Relaxed surfaces of CsScSe2O6 (Pnma)

Miller indices refer to the conventional cell with roughly a = 17.5 Å, b = 5.6 Å, c = 7.0 Å. A slab's termination, or an adsorbate's site, needn't be the most stable one. Unless it was free, the lattice is the bulk crystal's, which may come from another functional.

A (101) slab (8 Cs, 48 O, 8 Sc and 16 Se atoms), relaxed in r2SCAN+rVV10:
80
Lattice="5.6213 0 0 0 18.6661 0 0 0 28.8125" pbc="T T F"
Cs 4.216 13.821 8.375
Se 4.216 7.843 8.945
O 2.849 3.935 9.038
O 5.583 3.935 9.038
O 2.894 6.8 9.115
O 5.538 6.8 9.115
O 4.216 18.257 9.216
Cs 1.405 0.923 9.425
Sc 1.405 5.437 9.355
O 0.056 11.359 10.025
O 2.754 11.359 10.025
O 1.405 13.633 10.008
O 2.91 16.098 10.016
O 5.522 16.098 10.016
Se 4.216 4.058 10.056
O 4.216 8.605 10.449
Se 4.216 17.161 10.441
O 4.216 2.527 10.792
Se 1.405 12.1 10.759
Sc 1.405 15.445 11.234
Sc 4.216 10.492 11.322
O 1.405 5.217 11.36
Se 4.216 13.766 11.804
Se 1.405 3.601 12.001
Se 1.405 8.773 12.385
O 1.405 17.158 12.406
O 4.216 12.231 12.546
O 2.874 14.505 12.54
O 5.558 14.505 12.54
O 0.096 0.751 12.595
O 2.714 0.751 12.595
O 0.098 9.827 12.622
O 2.712 9.827 12.622
Sc 4.216 2.139 12.883
Cs 4.216 6.448 12.938
O 0.085 3.693 13.054
O 2.726 3.693 13.054
Se 1.405 18.594 13.301
O 1.405 7.924 13.851
Cs 1.405 12.284 14.348
Cs 4.216 16.463 14.465
O 4.216 2.158 14.961
Se 4.216 10.154 15.511
O 2.896 6.388 15.758
O 5.536 6.388 15.758
Cs 1.405 3.634 15.874
Sc 1.405 7.942 15.929
O 2.909 0.254 16.191
O 5.523 0.254 16.191
O 2.907 9.331 16.218
O 5.525 9.331 16.218
O 0.064 14.243 16.272
O 2.747 14.243 16.272
O 1.405 16.517 16.267
Se 4.216 1.308 16.427
O 4.216 11.59 16.406
Se 4.216 6.48 16.811
Se 1.405 14.981 17.009
O 4.216 4.864 17.452
Sc 1.405 18.256 17.49
Sc 4.216 13.303 17.578
O 1.405 7.554 18.021
Se 4.216 16.648 18.053
O 1.405 1.476 18.363
Se 1.405 11.587 18.372
Se 1.405 6.023 18.756
O 0.1 12.65 18.796
O 2.711 12.65 18.796
O 4.216 15.114 18.804
O 2.867 17.389 18.787
O 5.565 17.389 18.787
Cs 4.216 9.158 19.387
Sc 4.216 4.644 19.457
O 1.405 10.49 19.596
O 0.083 3.281 19.698
O 2.728 3.281 19.698
O 0.038 6.146 19.774
O 2.773 6.146 19.774
Se 1.405 2.238 19.867
Cs 1.405 14.926 20.437
